Relaxed structures: MgS0.9375Se0.0625/ZnSe on GaAs(001)

Each layer is strained to the substrate's lattice, and an alloy is one quasirandom cell.

A superlattice of the two layers (Mg24S23Se25Zn24), relaxed in r2SCAN:
96
Lattice="7.9917 0 0 0 7.9917 0 0 0 33.9642" pbc="T T T"
Mg 3.996 -0.001 0.746
Mg 0 3.998 0.743
Mg 3.996 3.997 0.746
Mg 0 7.989 0.743
S 1.999 3.999 2.156
S 5.992 3.999 2.156
S 1.999 7.989 2.156
S 5.992 7.989 2.156
Mg 2.003 1.998 3.562
Mg 5.989 1.998 3.562
Mg 2 5.994 3.571
Mg 5.992 5.994 3.571
S 0 1.998 4.953
S 3.996 1.998 4.974
S 0 5.994 4.976
S 3.996 5.994 4.982
Mg 0 0.013 6.368
Mg 3.996 0.002 6.39
Mg 0 3.983 6.368
Mg 3.996 3.993 6.39
S 1.987 0.015 7.785
S 6.005 0.016 7.785
S 1.987 3.98 7.785
S 6.005 3.98 7.785
Mg 1.996 1.998 9.225
Mg 5.996 1.998 9.225
Mg 1.938 5.994 9.166
Mg 6.054 5.994 9.166
S 0 1.998 10.639
S 3.996 1.998 10.637
S 0 5.994 10.642
Se 3.996 5.994 10.64
Mg 0 0.003 12.057
Mg 3.996 0.061 12.117
Mg 3.996 3.935 12.117
Mg 0 3.993 12.057
S 1.982 0.011 13.494
S 6.01 0.011 13.494
S 1.982 3.985 13.494
S 6.01 3.984 13.494
Mg 1.984 1.998 14.913
Mg 6.007 1.998 14.913
Mg 1.996 5.994 14.89
Mg 5.996 5.994 14.89
S 0 1.998 16.322
S 3.996 1.998 16.296
S 0 5.994 16.296
S 3.996 5.994 16.289
Zn 0 4.003 17.577
Zn 3.996 3.998 17.567
Zn 0 7.985 17.577
Zn 3.996 7.99 17.567
Se 2.001 3.998 18.986
Se 5.991 3.998 18.986
Se 2.001 7.99 18.986
Se 5.991 7.99 18.986
Zn 1.999 1.998 20.398
Zn 5.993 1.998 20.398
Zn 2 5.994 20.402
Zn 5.992 5.994 20.402
Se 0 1.998 21.814
Se 3.996 1.998 21.816
Se 0 5.994 21.815
Se 3.996 5.994 21.818
Zn 0 0 23.232
Zn 3.996 0.001 23.234
Zn 0 3.995 23.232
Zn 3.996 3.995 23.234
Se 1.997 0 24.649
Se 5.994 0 24.649
Se 1.997 3.996 24.649
Se 5.994 3.996 24.649
Zn 1.998 1.998 26.066
Zn 5.994 1.998 26.066
Zn 1.998 5.994 26.066
Zn 5.994 5.994 26.066
Se 0 1.998 27.482
Se 3.996 1.998 27.481
Se 0 5.994 27.481
Se 3.996 5.994 27.481
Zn 0 0 28.899
Zn 3.996 0 28.898
Zn 0 3.996 28.899
Zn 3.996 3.996 28.898
Se 1.998 3.997 30.313
Se 5.994 3.997 30.313
Se 1.998 7.991 30.313
Se 5.994 7.991 30.313
Zn 1.997 1.998 31.727
Zn 5.995 1.998 31.727
Zn 2.005 5.994 31.734
Zn 5.987 5.994 31.734
Se 0 1.998 33.148
Se 3.996 1.998 33.146
Se 0 5.994 33.145
Se 3.996 5.994 33.151
